Relaxed surfaces of Sb3Y4Bi (P63/mmc)

Miller indices refer to the conventional cell with roughly a = 4.4 Å, c = 29.2 Å. A slab's termination, or an adsorbate's site, needn't be the most stable one. Unless it was free, the lattice is the bulk crystal's, which may come from another functional.

A (10-11) slab (6 Bi, 18 Sb and 24 Y atoms), relaxed in RPBE with the first 34 atoms held:
48
Lattice="4.4423 0 0 2.2211 29.629 0 0 0 31.194" pbc="T T F"
Y 2.221 0.613 11.38
Bi 2.221 21.015 11.465
Sb 4.442 13.566 11.782
Y 2.221 26.518 12.185
Y 4.442 18.899 12.481
Y 2.221 11.621 12.821
Sb 4.442 2.251 12.887
Y 4.442 22.797 12.991
Sb 2.221 16.982 13.523
Sb 4.442 28.13 13.69
Sb 4.442 9.65 13.856
Y 2.221 3.835 14.388
Sb 2.221 24.381 14.492
Y 4.442 15.011 14.558
Y 2.221 7.732 14.899
Y 4.442 0.114 15.194
Bi 4.442 20.515 15.279
Sb 2.221 13.066 15.597
Bi 4.442 5.617 15.915
Y 4.442 26.019 16
Y 2.221 18.4 16.295
Y 4.442 11.121 16.636
Sb 2.221 1.751 16.702
Y 2.221 22.297 16.806
Sb 4.442 16.482 17.338
Sb 2.221 27.631 17.504
Sb 2.221 9.15 17.671
Y 4.442 3.336 18.203
Sb 4.442 23.882 18.307
Y 2.221 14.512 18.373
Y 4.442 7.233 18.713
Y 4.442 29.243 19.009
Sb 4.442 12.567 19.412
Bi 2.221 5.118 19.729
Bi 4.442 21.436 7.588
Y 2.221 19.404 8.76
Y 4.442 27.093 8.761
Y 2.221 23.084 9.135
Sb 4.442 17.396 9.635
Sb 2.221 28.841 9.665
Sb 4.442 24.824 10.599
Y 2.221 15.575 10.873
Y 2.221 10.552 20.331
Sb 4.442 1.16 20.588
Sb 4.442 8.727 21.551
Y 2.221 2.901 21.939
Y 2.221 6.695 22.428
Bi 4.442 4.637 23.479

A (10-11) slab (6 Bi, 18 Sb and 24 Y atoms), relaxed in RPBE with the first 26 atoms held:
48
Lattice="4.4423 0 0 2.2211 29.629 0 0 0 31.194" pbc="T T F"
Bi 4.442 21.436 6.338
Y 2.221 19.404 7.51
Y 4.442 27.093 7.511
Y 2.221 23.084 7.885
Sb 4.442 17.396 8.385
Sb 2.221 28.841 8.415
Sb 4.442 24.824 9.349
Y 2.221 15.575 9.623
Y 2.221 0.613 10.13
Bi 2.221 21.015 10.215
Sb 4.442 13.566 10.532
Y 2.221 26.518 10.935
Y 4.442 18.899 11.231
Sb 4.442 2.251 11.637
Y 2.221 11.621 11.571
Y 4.442 22.797 11.741
Sb 2.221 16.982 12.273
Sb 4.442 28.13 12.44
Sb 4.442 9.65 12.606
Y 2.221 3.835 13.138
Sb 2.221 24.381 13.242
Y 4.442 15.011 13.308
Y 2.221 7.732 13.649
Y 4.442 0.114 13.944
Bi 4.442 20.515 14.029
Sb 2.221 13.066 14.347
Bi 4.442 5.653 14.437
Y 4.442 26.018 14.914
Y 2.221 18.284 14.959
Sb 2.221 1.831 15.368
Y 4.442 11.154 15.388
Y 2.221 22.421 15.526
Sb 4.442 16.527 16.184
Sb 2.221 9.152 16.324
Sb 2.221 27.699 16.331
Y 4.442 3.335 16.923
Y 2.221 14.467 17.008
Sb 4.442 23.821 17.038
Y 4.442 7.298 17.446
Y 4.442 29.411 17.62
Bi 2.221 5.188 18.242
Sb 4.442 12.653 18.234
Y 2.221 10.594 19.003
Sb 4.442 1.237 19.282
Sb 4.442 8.782 20.24
Y 2.221 3.003 20.563
Y 2.221 6.738 21.035
Bi 4.442 4.713 22.098

A (10-11) slab (6 Bi, 18 Sb and 24 Y atoms), relaxed in RPBE with the first 23 atoms held:
48
Lattice="4.4423 0 0 2.2211 29.629 0 0 0 31.194" pbc="T T F"
Bi 4.442 4.637 6.465
Y 2.221 6.695 7.516
Y 2.221 2.901 8.005
Sb 4.442 8.727 8.393
Sb 4.442 1.16 9.356
Y 2.221 10.552 9.613
Bi 2.221 5.118 10.215
Sb 4.442 12.567 10.532
Y 4.442 29.243 10.935
Y 4.442 7.233 11.231
Y 2.221 14.512 11.571
Sb 4.442 23.882 11.637
Y 4.442 3.336 11.741
Sb 2.221 9.15 12.273
Sb 2.221 27.631 12.44
Sb 4.442 16.482 12.606
Y 2.221 22.297 13.138
Sb 2.221 1.751 13.242
Y 4.442 11.121 13.308
Y 2.221 18.4 13.649
Y 4.442 26.019 13.944
Bi 4.442 5.617 14.029
Sb 2.221 13.066 14.347
Bi 4.442 20.461 14.502
Y 4.442 0.097 14.74
Y 2.221 7.848 14.958
Y 2.221 3.728 15.449
Y 4.442 14.975 15.39
Sb 2.221 24.361 15.483
Sb 4.442 9.594 16.197
Sb 2.221 16.974 16.333
Sb 4.442 28.1 16.274
Y 4.442 22.747 16.859
Y 2.221 11.659 17.002
Sb 4.442 2.381 17.14
Y 4.442 18.811 17.467
Y 2.221 26.465 17.73
Sb 4.442 13.467 18.243
Y 2.221 0.638 18.335
Bi 2.221 20.939 18.303
Y 2.221 15.519 19.002
Sb 4.442 24.777 19.312
Sb 2.221 28.872 20.137
Sb 4.442 17.325 20.267
Y 2.221 22.981 20.679
Y 4.442 27.155 21.025
Y 2.221 19.346 21.077
Bi 4.442 21.367 22.232

A (10-11) slab with H added as an adsorbate (12 Bi, 1 H, 36 Sb and 48 Y atoms), relaxed in RPBE with the first 46 atoms held:
97
Lattice="8.8846 0 0 2.2211 29.629 0 0 0 31.194" pbc="T T F"
Bi 4.442 4.637 6.465
Bi 8.885 4.637 6.465
Y 2.221 6.695 7.516
Y 6.663 6.695 7.516
Y 2.221 2.901 8.005
Y 6.663 2.901 8.005
Sb 4.442 8.727 8.393
Sb 8.885 8.727 8.393
Sb 4.442 1.16 9.356
Sb 8.885 1.16 9.356
Y 2.221 10.552 9.613
Y 6.663 10.552 9.613
Bi 2.221 5.118 10.215
Bi 6.663 5.118 10.215
Sb 4.442 12.567 10.532
Sb 8.885 12.567 10.532
Y 4.442 29.243 10.935
Y 8.885 29.243 10.935
Y 4.442 7.233 11.231
Y 8.885 7.233 11.231
Y 2.221 14.512 11.571
Y 6.663 14.512 11.571
Sb 4.442 23.882 11.637
Sb 8.885 23.882 11.637
Y 4.442 3.336 11.741
Y 8.885 3.336 11.741
Sb 2.221 9.15 12.273
Sb 6.663 9.15 12.273
Sb 2.221 27.631 12.44
Sb 6.663 27.631 12.44
Sb 4.442 16.482 12.606
Sb 8.885 16.482 12.606
Y 2.221 22.297 13.138
Y 6.663 22.297 13.138
Sb 2.221 1.751 13.242
Sb 6.663 1.751 13.242
Y 4.442 11.121 13.308
Y 8.885 11.121 13.308
Y 2.221 18.4 13.649
Y 6.663 18.4 13.649
Y 4.442 26.019 13.944
Y 8.885 26.019 13.944
Bi 4.442 5.617 14.029
Bi 8.885 5.617 14.029
Sb 2.221 13.066 14.347
Sb 6.663 13.066 14.347
Bi 4.442 20.47 14.501
Bi 8.886 20.47 14.501
Y 4.442 0.097 14.743
Y 8.884 0.095 14.755
Y 2.223 7.847 14.957
Y 6.661 7.847 14.957
Y 4.443 14.973 15.389
Y 8.883 14.973 15.389
Y 2.195 3.718 15.46
Y 6.689 3.718 15.46
Sb 2.221 24.356 15.48
Sb 6.663 24.375 15.504
Sb 4.442 9.596 16.192
Sb 8.884 9.595 16.191
Sb 2.221 16.973 16.328
Sb 6.663 16.977 16.33
Sb 4.456 28.097 16.268
Sb 8.869 28.097 16.269
Y 4.443 22.764 16.879
Y 8.884 22.763 16.878
Y 2.22 11.658 17
Y 6.663 11.658 17
Sb 8.884 2.336 17.142
Sb 4.441 2.415 17.13
Y 4.436 18.814 17.464
Y 8.89 18.814 17.464
Y 2.221 26.479 17.692
Y 6.662 26.486 17.81
Sb 4.442 13.466 18.24
Sb 8.884 13.466 18.24
Bi 2.221 20.946 18.314
Bi 6.663 20.933 18.297
Y 2.31 0.613 18.355
Y 6.571 0.613 18.356
Y 2.22 15.514 18.995
Y 6.663 15.517 18.994
Sb 4.432 24.792 19.341
Sb 8.893 24.792 19.338
Sb 2.219 29 19.953
Sb 4.44 17.325 20.257
Sb 8.886 17.325 20.258
Sb 6.661 28.685 20.28
Y 2.22 22.999 20.704
Y 6.663 22.961 20.664
Y 2.22 19.346 21.077
Y 6.662 19.335 21.078
Y 4.124 27.135 21.135
Y 9.2 27.134 21.134
Bi 4.447 21.357 22.244
Bi 8.879 21.357 22.244
H 2.222 26.571 22.189

A (10-11) slab with CO added as an adsorbate (12 Bi, 1 C, 1 O, 36 Sb and 48 Y atoms), relaxed in RPBE with the first 46 atoms held:
98
Lattice="8.8846 0 0 2.2211 29.629 0 0 0 31.194" pbc="T T F"
Bi 4.442 4.637 6.465
Bi 8.885 4.637 6.465
Y 2.221 6.695 7.516
Y 6.663 6.695 7.516
Y 2.221 2.901 8.005
Y 6.663 2.901 8.005
Sb 4.442 8.727 8.393
Sb 8.885 8.727 8.393
Sb 4.442 1.16 9.356
Sb 8.885 1.16 9.356
Y 2.221 10.552 9.613
Y 6.663 10.552 9.613
Bi 2.221 5.118 10.215
Bi 6.663 5.118 10.215
Sb 4.442 12.567 10.532
Sb 8.885 12.567 10.532
Y 4.442 29.243 10.935
Y 8.885 29.243 10.935
Y 4.442 7.233 11.231
Y 8.885 7.233 11.231
Y 2.221 14.512 11.571
Y 6.663 14.512 11.571
Sb 4.442 23.882 11.637
Sb 8.885 23.882 11.637
Y 4.442 3.336 11.741
Y 8.885 3.336 11.741
Sb 2.221 9.15 12.273
Sb 6.663 9.15 12.273
Sb 2.221 27.631 12.44
Sb 6.663 27.631 12.44
Sb 4.442 16.482 12.606
Sb 8.885 16.482 12.606
Y 2.221 22.297 13.138
Y 6.663 22.297 13.138
Sb 2.221 1.751 13.242
Sb 6.663 1.751 13.242
Y 4.442 11.121 13.308
Y 8.885 11.121 13.308
Y 2.221 18.4 13.649
Y 6.663 18.4 13.649
Y 4.442 26.019 13.944
Y 8.885 26.019 13.944
Bi 4.442 5.617 14.029
Bi 8.885 5.617 14.029
Sb 2.221 13.066 14.347
Sb 6.663 13.066 14.347
Bi 4.441 20.471 14.469
Bi 8.886 20.47 14.472
Y 4.444 0.088 14.772
Y 8.886 0.089 14.782
Y 2.224 7.845 14.961
Y 6.662 7.845 14.962
Y 4.449 14.99 15.392
Y 8.879 14.99 15.393
Y 2.193 3.678 15.507
Y 6.688 3.68 15.505
Sb 2.222 24.374 15.457
Sb 6.664 24.369 15.457
Sb 4.442 9.607 16.193
Sb 8.885 9.605 16.191
Sb 2.223 16.988 16.335
Sb 6.665 17.012 16.35
Sb 4.45 28.088 16.264
Sb 8.879 28.09 16.265
Y 4.43 22.78 16.862
Y 8.901 22.773 16.863
Y 2.221 11.673 17.01
Y 6.665 11.671 17.01
Sb 4.442 2.365 17.145
Sb 8.878 2.302 17.152
Y 4.411 18.862 17.489
Y 8.919 18.861 17.484
Y 2.232 26.482 17.772
Y 6.674 26.494 17.853
Sb 4.446 13.487 18.241
Sb 8.883 13.488 18.244
Bi 6.666 20.94 18.268
Bi 2.228 21.044 18.403
Y 2.319 0.524 18.455
Y 6.561 0.514 18.467
Y 2.226 15.54 19.015
Y 6.661 15.553 19.014
Sb 8.86 24.743 19.211
Sb 4.467 24.767 19.219
Sb 2.222 28.956 20.003
Sb 4.43 17.355 20.276
Sb 8.901 17.35 20.272
Sb 6.624 28.621 20.283
Y 6.68 23.02 20.589
Y 2.209 19.431 21.078
Y 6.677 19.369 21.067
Y 2.215 23.633 21.137
Y 9.278 26.958 21.207
Y 4.038 26.961 21.292
Bi 4.47 21.393 22.142
C 2.082 25.856 22.131
Bi 8.858 21.411 22.22
O 3.21 25.24 22.541

A (10-11) slab with CO added as an adsorbate (12 Bi, 1 C, 1 O, 36 Sb and 48 Y atoms), relaxed in RPBE with the first 46 atoms held:
98
Lattice="8.8846 0 0 2.2211 29.629 0 0 0 31.194" pbc="T T F"
Bi 4.442 4.637 6.465
Bi 8.885 4.637 6.465
Y 2.221 6.695 7.516
Y 6.663 6.695 7.516
Y 2.221 2.901 8.005
Y 6.663 2.901 8.005
Sb 4.442 8.727 8.393
Sb 8.885 8.727 8.393
Sb 4.442 1.16 9.356
Sb 8.885 1.16 9.356
Y 2.221 10.552 9.613
Y 6.663 10.552 9.613
Bi 2.221 5.118 10.215
Bi 6.663 5.118 10.215
Sb 4.442 12.567 10.532
Sb 8.885 12.567 10.532
Y 4.442 29.243 10.935
Y 8.885 29.243 10.935
Y 4.442 7.233 11.231
Y 8.885 7.233 11.231
Y 2.221 14.512 11.571
Y 6.663 14.512 11.571
Sb 4.442 23.882 11.637
Sb 8.885 23.882 11.637
Y 4.442 3.336 11.741
Y 8.885 3.336 11.741
Sb 2.221 9.15 12.273
Sb 6.663 9.15 12.273
Sb 2.221 27.631 12.44
Sb 6.663 27.631 12.44
Sb 4.442 16.482 12.606
Sb 8.885 16.482 12.606
Y 2.221 22.297 13.138
Y 6.663 22.297 13.138
Sb 2.221 1.751 13.242
Sb 6.663 1.751 13.242
Y 4.442 11.121 13.308
Y 8.885 11.121 13.308
Y 2.221 18.4 13.649
Y 6.663 18.4 13.649
Y 4.442 26.019 13.944
Y 8.885 26.019 13.944
Bi 4.442 5.617 14.029
Bi 8.885 5.617 14.029
Sb 2.221 13.066 14.347
Sb 6.663 13.066 14.347
Bi 4.442 20.474 14.494
Bi 8.885 20.475 14.494
Y 4.442 0.092 14.751
Y 8.884 0.093 14.765
Y 2.223 7.842 14.956
Y 6.661 7.842 14.956
Y 4.443 14.975 15.387
Y 8.883 14.975 15.387
Y 2.196 3.71 15.472
Y 6.69 3.709 15.473
Sb 2.22 24.364 15.481
Sb 6.664 24.375 15.494
Sb 4.442 9.595 16.188
Sb 8.884 9.594 16.187
Sb 2.221 16.974 16.328
Sb 6.663 16.979 16.33
Sb 4.45 28.091 16.275
Sb 8.874 28.09 16.273
Y 4.443 22.781 16.893
Y 8.884 22.782 16.894
Y 2.221 11.654 16.999
Y 6.664 11.654 17
Sb 8.887 2.331 17.128
Sb 4.443 2.406 17.119
Y 4.436 18.822 17.463
Y 8.89 18.821 17.461
Y 2.219 26.476 17.745
Y 6.663 26.491 17.833
Sb 4.442 13.464 18.234
Sb 8.884 13.464 18.235
Bi 2.22 20.948 18.307
Bi 6.663 20.933 18.291
Y 2.315 0.598 18.386
Y 6.571 0.596 18.385
Y 2.221 15.512 18.994
Y 6.663 15.514 18.993
Sb 4.444 24.783 19.345
Sb 8.882 24.79 19.347
Sb 2.222 29.022 19.956
Sb 8.886 17.32 20.249
Sb 6.676 28.724 20.226
Sb 4.44 17.321 20.25
Y 2.222 23.031 20.685
Y 6.667 22.973 20.661
Y 2.218 19.348 21.07
Y 6.665 19.332 21.073
Y 4.147 27.172 21.197
Y 9.18 27.174 21.216
Bi 4.444 21.348 22.233
Bi 8.883 21.348 22.241
C 2.334 26.938 22.624
O 10.173 26.967 23.293

A (10-11) slab (12 Bi, 36 Sb and 48 Y atoms), relaxed in RPBE with the first 46 atoms held:
96
Lattice="8.8846 0 0 2.2211 29.629 0 0 0 31.194" pbc="T T F"
Bi 4.442 4.637 6.465
Bi 8.885 4.637 6.465
Y 2.221 6.695 7.516
Y 6.663 6.695 7.516
Y 2.221 2.901 8.005
Y 6.663 2.901 8.005
Sb 4.442 8.727 8.393
Sb 8.885 8.727 8.393
Sb 4.442 1.16 9.356
Sb 8.885 1.16 9.356
Y 2.221 10.552 9.613
Y 6.663 10.552 9.613
Bi 2.221 5.118 10.215
Bi 6.663 5.118 10.215
Sb 4.442 12.567 10.532
Sb 8.885 12.567 10.532
Y 4.442 29.243 10.935
Y 8.885 29.243 10.935
Y 4.442 7.233 11.231
Y 8.885 7.233 11.231
Y 2.221 14.512 11.571
Y 6.663 14.512 11.571
Sb 4.442 23.882 11.637
Sb 8.885 23.882 11.637
Y 4.442 3.336 11.741
Y 8.885 3.336 11.741
Sb 2.221 9.15 12.273
Sb 6.663 9.15 12.273
Sb 2.221 27.631 12.44
Sb 6.663 27.631 12.44
Sb 4.442 16.482 12.606
Sb 8.885 16.482 12.606
Y 2.221 22.297 13.138
Y 6.663 22.297 13.138
Sb 2.221 1.751 13.242
Sb 6.663 1.751 13.242
Y 4.442 11.121 13.308
Y 8.885 11.121 13.308
Y 2.221 18.4 13.649
Y 6.663 18.4 13.649
Y 4.442 26.019 13.944
Y 8.885 26.019 13.944
Bi 4.442 5.617 14.029
Bi 8.885 5.617 14.029
Sb 2.221 13.066 14.347
Sb 6.663 13.066 14.347
Bi 4.442 20.467 14.5
Bi 8.885 20.467 14.5
Y 4.442 0.096 14.744
Y 8.885 0.096 14.747
Y 2.222 7.85 14.958
Y 6.663 7.85 14.958
Y 4.444 14.973 15.39
Y 8.883 14.973 15.389
Y 2.213 3.723 15.453
Y 6.671 3.723 15.453
Sb 2.221 24.36 15.483
Sb 6.664 24.363 15.483
Sb 4.442 9.597 16.193
Sb 8.884 9.596 16.193
Sb 2.221 16.973 16.328
Sb 6.664 16.978 16.331
Sb 4.445 28.098 16.27
Sb 8.882 28.098 16.27
Y 8.885 22.75 16.865
Y 4.442 22.75 16.865
Y 2.221 11.66 17.001
Y 6.663 11.659 17.001
Sb 4.442 2.389 17.14
Sb 8.885 2.362 17.138
Y 4.436 18.811 17.465
Y 8.891 18.81 17.466
Y 2.221 26.468 17.715
Y 6.664 26.467 17.746
Sb 4.443 13.468 18.242
Sb 8.884 13.468 18.242
Y 2.247 0.629 18.338
Y 6.637 0.629 18.338
Bi 6.664 20.928 18.297
Bi 2.221 20.952 18.315
Y 2.221 15.517 18.997
Y 6.664 15.519 18.996
Sb 4.448 24.777 19.312
Sb 8.879 24.776 19.312
Sb 2.221 28.937 20.094
Sb 6.664 28.789 20.182
Sb 4.44 17.328 20.262
Sb 8.887 17.327 20.263
Y 2.222 23.011 20.71
Y 6.663 22.957 20.66
Y 4.336 27.148 21.036
Y 8.99 27.148 21.037
Y 6.664 19.337 21.077
Y 2.222 19.352 21.076
Bi 4.446 21.366 22.242
Bi 8.881 21.366 22.24

A (1 1 -2 16) slab (12 Bi, 36 Sb and 48 Y atoms), relaxed in RPBE with the first 32 atoms held:
96
Lattice="7.6943 0 0 0 46.1091 0 0 0 22.575" pbc="T T F"
Y 5.13 3.654 10.547
Sb 6.412 6.525 10.534
Y 0 9.363 10.48
Y 2.565 26.709 10.547
Sb 1.282 29.58 10.534
Y 0 32.417 10.48
Sb 3.847 0.799 10.58
Bi 1.282 12.327 10.58
Sb 6.412 18.128 10.625
Y 5.13 20.999 10.612
Sb 3.847 23.854 10.58
Bi 6.412 35.381 10.58
Sb 1.282 41.182 10.625
Y 2.565 44.054 10.612
Y 0 15.291 10.679
Y 0 38.345 10.679
Sb 2.565 4.814 11.95
Y 3.847 7.651 11.896
Sb 5.13 27.868 11.95
Y 3.847 30.705 11.896
Y 1.282 1.942 11.963
Bi 5.13 10.615 11.995
Sb 2.565 16.416 12.041
Y 1.282 19.287 12.028
Sb 0 22.142 11.995
Y 6.412 24.997 11.963
Bi 2.565 33.669 11.995
Sb 5.13 39.471 12.041
Y 6.412 42.342 12.028
Sb 0 45.197 11.995
Y 3.847 13.579 12.095
Y 3.847 36.633 12.095
Sb 6.344 9.936 7.621
Sb 1.35 32.991 7.621
Sb 3.809 4.237 7.671
Bi 1.044 15.837 7.664
Sb 6.415 21.616 7.733
Sb 3.885 27.291 7.671
Bi 6.65 38.892 7.664
Sb 1.279 44.671 7.733
Y 7.408 12.834 7.939
Y 0.286 35.889 7.939
Y 2.398 1.457 8.034
Y 4.946 7.137 7.976
Y 5.296 24.512 8.034
Y 2.748 30.191 7.976
Y 0.101 18.851 8.071
Y 7.593 41.906 8.071
Sb 7.598 2.549 9.1
Sb 2.468 8.248 9.06
Bi 4.924 14.084 9.097
Sb 2.632 19.891 9.146
Sb 0.096 25.604 9.1
Sb 5.226 31.303 9.06
Bi 2.77 37.139 9.097
Sb 5.062 42.946 9.146
Y 3.932 10.994 9.193
Y 3.762 34.049 9.193
Y 1.397 5.297 9.257
Y 3.625 16.945 9.283
Y 1.164 22.663 9.29
Y 6.297 28.352 9.257
Y 4.07 40 9.283
Y 6.53 45.718 9.29
Y 5.011 0.278 13.285
Y 7.472 5.996 13.292
Y 5.244 17.644 13.318
Y 2.683 23.333 13.285
Y 0.223 29.051 13.292
Y 2.45 40.699 13.318
Sb 6.48 3.05 13.429
Y 0.085 11.947 13.382
Sb 1.215 26.105 13.429
Y 7.609 35.002 13.382
Bi 1.077 8.857 13.478
Sb 6.315 14.693 13.515
Sb 3.751 20.392 13.475
Bi 6.617 31.912 13.478
Sb 1.379 37.748 13.515
Sb 3.943 43.447 13.475
Y 3.948 4.09 14.504
Y 6.245 21.484 14.541
Y 3.746 27.145 14.504
Y 1.449 44.539 14.541
Y 3.561 10.107 14.636
Y 1.099 15.805 14.599
Y 4.133 33.162 14.636
Y 6.595 38.859 14.599
Sb 2.568 1.325 14.842
Sb 5.126 24.38 14.842
Bi 4.891 7.104 14.911
Sb 7.657 18.705 14.904
Bi 2.803 30.159 14.911
Sb 0.038 41.759 14.904
Sb 2.497 13.005 14.954
Sb 5.197 36.06 14.954

A (1 1 -2 16) slab with H added as an adsorbate (12 Bi, 1 H, 36 Sb and 48 Y atoms), relaxed in RPBE with the first 48 atoms held:
97
Lattice="7.6943 0 0 0 46.1091 0 0 0 22.575" pbc="T T F"
Sb 3.809 4.237 6.421
Sb 6.344 9.936 6.371
Bi 1.044 15.837 6.414
Sb 3.885 27.291 6.421
Sb 1.35 32.991 6.371
Bi 6.65 38.892 6.414
Sb 6.415 21.616 6.483
Sb 1.279 44.671 6.483
Y 4.946 7.137 6.726
Y 7.408 12.834 6.689
Y 2.748 30.191 6.726
Y 0.286 35.889 6.689
Y 2.398 1.457 6.784
Y 0.101 18.851 6.821
Y 5.296 24.512 6.784
Y 7.593 41.906 6.821
Sb 2.468 8.248 7.81
Bi 4.924 14.084 7.847
Sb 5.226 31.303 7.81
Bi 2.77 37.139 7.847
Sb 7.598 2.549 7.85
Y 3.932 10.994 7.943
Sb 2.632 19.891 7.896
Sb 0.096 25.604 7.85
Y 3.762 34.049 7.943
Sb 5.062 42.946 7.896
Y 1.397 5.297 8.007
Y 3.625 16.945 8.033
Y 1.164 22.663 8.04
Y 6.297 28.352 8.007
Y 4.07 40 8.033
Y 6.53 45.718 8.04
Y 0 9.363 9.23
Y 0 32.417 9.23
Sb 3.847 0.799 9.33
Y 5.13 3.654 9.297
Sb 6.412 6.525 9.284
Bi 1.282 12.327 9.33
Sb 3.847 23.854 9.33
Y 2.565 26.709 9.297
Sb 1.282 29.58 9.284
Bi 6.412 35.381 9.33
Y 0 15.291 9.429
Sb 6.412 18.128 9.375
Y 5.13 20.999 9.362
Y 0 38.345 9.429
Sb 1.282 41.182 9.375
Y 2.565 44.054 9.362
Y 3.738 7.65 10.745
Bi 5.118 10.622 10.717
Y 3.987 30.672 10.734
Sb 2.424 4.826 10.811
Sb 0.075 22.168 10.847
Sb 5.303 27.876 10.822
Sb 7.626 45.224 10.847
Y 1.247 1.954 10.851
Sb 2.589 16.453 10.862
Y 1.272 19.287 10.888
Y 6.458 24.992 10.854
Bi 2.591 33.653 10.859
Sb 5.094 39.498 10.866
Y 6.42 42.35 10.886
Y 3.766 13.573 10.963
Y 3.881 36.619 10.971
Y 4.967 0.32 12.067
Y 7.431 6.089 12.079
Y 5.267 17.632 12.094
Y 2.748 23.342 12.071
Y 0.337 29.076 12.088
Y 7.63 35.015 12.144
Y 2.431 40.722 12.09
Sb 6.43 3.099 12.205
Sb 6.303 14.689 12.245
Sb 3.786 20.399 12.238
Sb 1.296 26.122 12.211
Sb 3.917 43.469 12.241
Bi 1.236 8.895 12.295
Bi 6.678 31.924 12.261
Sb 1.376 37.764 12.273
Y 7.585 11.793 12.45
Y 3.907 4.114 13.312
Y 6.265 21.471 13.349
Y 3.818 27.148 13.317
Y 1.439 44.551 13.35
Y 1.066 15.776 13.387
Y 6.605 38.866 13.394
Y 3.997 10.319 13.536
Y 4.192 33.148 13.462
Sb 2.546 1.333 13.684
Bi 4.849 7.108 13.744
Sb 7.652 18.705 13.723
Sb 5.165 24.378 13.684
Bi 2.89 30.161 13.741
Sb 0.041 41.759 13.728
H 6.01 11.075 13.817
Sb 2.444 13.029 13.77
Sb 5.244 36.052 13.78

A (1 1 -2 16) slab with H added as an adsorbate (12 Bi, 1 H, 36 Sb and 48 Y atoms), relaxed in RPBE with the first 48 atoms held:
97
Lattice="7.6943 0 0 0 46.1091 0 0 0 22.575" pbc="T T F"
Sb 3.809 4.237 6.421
Sb 6.344 9.936 6.371
Bi 1.044 15.837 6.414
Sb 3.885 27.291 6.421
Sb 1.35 32.991 6.371
Bi 6.65 38.892 6.414
Sb 6.415 21.616 6.483
Sb 1.279 44.671 6.483
Y 4.946 7.137 6.726
Y 7.408 12.834 6.689
Y 2.748 30.191 6.726
Y 0.286 35.889 6.689
Y 2.398 1.457 6.784
Y 0.101 18.851 6.821
Y 5.296 24.512 6.784
Y 7.593 41.906 6.821
Sb 2.468 8.248 7.81
Bi 4.924 14.084 7.847
Sb 5.226 31.303 7.81
Bi 2.77 37.139 7.847
Sb 7.598 2.549 7.85
Y 3.932 10.994 7.943
Sb 2.632 19.891 7.896
Sb 0.096 25.604 7.85
Y 3.762 34.049 7.943
Sb 5.062 42.946 7.896
Y 1.397 5.297 8.007
Y 3.625 16.945 8.033
Y 1.164 22.663 8.04
Y 6.297 28.352 8.007
Y 4.07 40 8.033
Y 6.53 45.718 8.04
Y 0 9.363 9.23
Y 0 32.417 9.23
Sb 3.847 0.799 9.33
Y 5.13 3.654 9.297
Sb 6.412 6.525 9.284
Bi 1.282 12.327 9.33
Sb 3.847 23.854 9.33
Y 2.565 26.709 9.297
Sb 1.282 29.58 9.284
Bi 6.412 35.381 9.33
Y 0 15.291 9.429
Sb 6.412 18.128 9.375
Y 5.13 20.999 9.362
Y 0 38.345 9.429
Sb 1.282 41.182 9.375
Y 2.565 44.054 9.362
Y 3.711 7.649 10.686
Y 3.985 30.674 10.734
Y 1.256 1.918 10.838
Sb 2.474 4.821 10.82
Sb 0.074 22.171 10.847
Sb 5.302 27.878 10.821
Sb 7.619 45.222 10.85
Bi 5.097 10.584 10.89
Sb 2.597 16.453 10.865
Y 1.271 19.304 10.881
Y 6.456 25.001 10.85
Bi 2.587 33.652 10.857
Sb 5.088 39.496 10.866
Y 6.419 42.336 10.882
Y 3.798 13.595 10.953
Y 3.879 36.615 10.967
Y 7.479 5.896 11.99
Y 4.947 0.26 12.063
Y 0.032 11.996 12.135
Y 5.256 17.682 12.087
Y 2.741 23.362 12.068
Y 0.334 29.085 12.088
Y 7.625 35.01 12.143
Y 2.422 40.703 12.09
Sb 6.419 3.04 12.223
Sb 3.776 20.413 12.246
Sb 1.291 26.128 12.213
Sb 3.908 43.449 12.248
Bi 0.974 8.807 12.31
Sb 6.298 14.717 12.278
Bi 6.673 31.926 12.261
Sb 1.371 37.758 12.276
Y 3.895 4.018 13.319
Y 6.254 21.504 13.346
Y 3.812 27.16 13.314
Y 1.424 44.517 13.349
Y 3.39 10.215 13.434
Y 1.06 15.86 13.383
Y 6.596 38.853 13.392
Y 4.186 33.146 13.461
Sb 2.54 1.316 13.7
Sb 7.648 18.718 13.734
Sb 5.162 24.384 13.688
Bi 2.887 30.16 13.744
Sb 0.031 41.755 13.733
Bi 5.139 7.325 13.759
Sb 2.413 13.045 13.784
Sb 5.238 36.051 13.782
H 3.862 5.998 14.409
